Relaxed surfaces of Ta2O5 (P63/mmc)

Miller indices refer to the conventional cell with roughly a = 7.5 Å, c = 12.4 Å. A slab's termination, or an adsorbate's site, needn't be the most stable one. Unless it was free, the lattice is the bulk crystal's, which may come from another functional.

A (10-10) slab (60 O and 24 Ta atoms), relaxed in r2SCAN:
84
Lattice="7.5536 0 0 0 12.1735 0 0 0 26.6188" pbc="T T F"
O 1.617 3.043 7.425
O 5.936 3.043 7.425
O 3.777 1.164 7.502
O 3.777 4.922 7.502
O 1.479 6.621 7.63
O 6.075 6.621 7.63
O 1.479 11.64 7.63
O 6.075 11.64 7.63
Ta 1.942 1.279 8.134
Ta 5.612 1.279 8.134
Ta 1.942 4.808 8.134
Ta 5.612 4.808 8.134
O 0 9.13 8.415
O 0 1.131 8.744
O 0 4.956 8.744
Ta 0 7.235 8.724
Ta 0 11.025 8.724
O 2.508 1.439 9.864
O 5.045 1.439 9.864
O 2.508 4.647 9.864
O 5.045 4.647 9.864
O 1.276 7.203 10.277
O 6.278 7.203 10.277
O 1.276 11.057 10.277
O 6.278 11.057 10.277
Ta 3.777 1.257 11.36
Ta 3.777 4.829 11.36
O 3.777 6.902 11.485
O 3.777 11.358 11.485
O 3.777 3.043 11.946
Ta 1.819 7.272 12.057
Ta 5.734 7.272 12.057
Ta 1.819 10.988 12.057
Ta 5.734 10.988 12.057
O 2.177 9.13 12.266
O 5.377 9.13 12.266
O 2.18 0.865 12.449
O 5.373 0.865 12.449
O 2.18 5.222 12.449
O 5.373 5.222 12.449
O 0 7.256 12.586
O 0 11.004 12.586
O 0 1.169 14.033
O 0 4.917 14.033
O 2.18 6.951 14.17
O 5.373 6.951 14.17
O 2.18 11.309 14.17
O 5.373 11.309 14.17
O 2.177 3.043 14.353
O 5.377 3.043 14.353
Ta 1.819 1.186 14.562
Ta 5.734 1.186 14.562
Ta 1.819 4.901 14.562
Ta 5.734 4.901 14.562
O 3.777 9.13 14.673
O 3.777 0.815 15.134
O 3.777 5.272 15.134
Ta 3.777 7.344 15.259
Ta 3.777 10.916 15.259
O 1.276 1.116 16.342
O 6.278 1.116 16.342
O 1.276 4.971 16.342
O 6.278 4.971 16.342
O 2.508 7.526 16.755
O 5.045 7.526 16.755
O 2.508 10.734 16.755
O 5.045 10.734 16.755
Ta 0 1.148 17.895
Ta 0 4.939 17.895
O 0 7.217 17.875
O 0 11.043 17.875
O 0 3.043 18.204
Ta 1.942 7.366 18.485
Ta 5.612 7.366 18.485
Ta 1.942 10.895 18.485
Ta 5.612 10.895 18.485
O 1.479 0.534 18.989
O 6.075 0.534 18.989
O 1.479 5.553 18.989
O 6.075 5.553 18.989
O 3.777 7.251 19.117
O 3.777 11.009 19.117
O 1.617 9.13 19.194
O 5.936 9.13 19.194
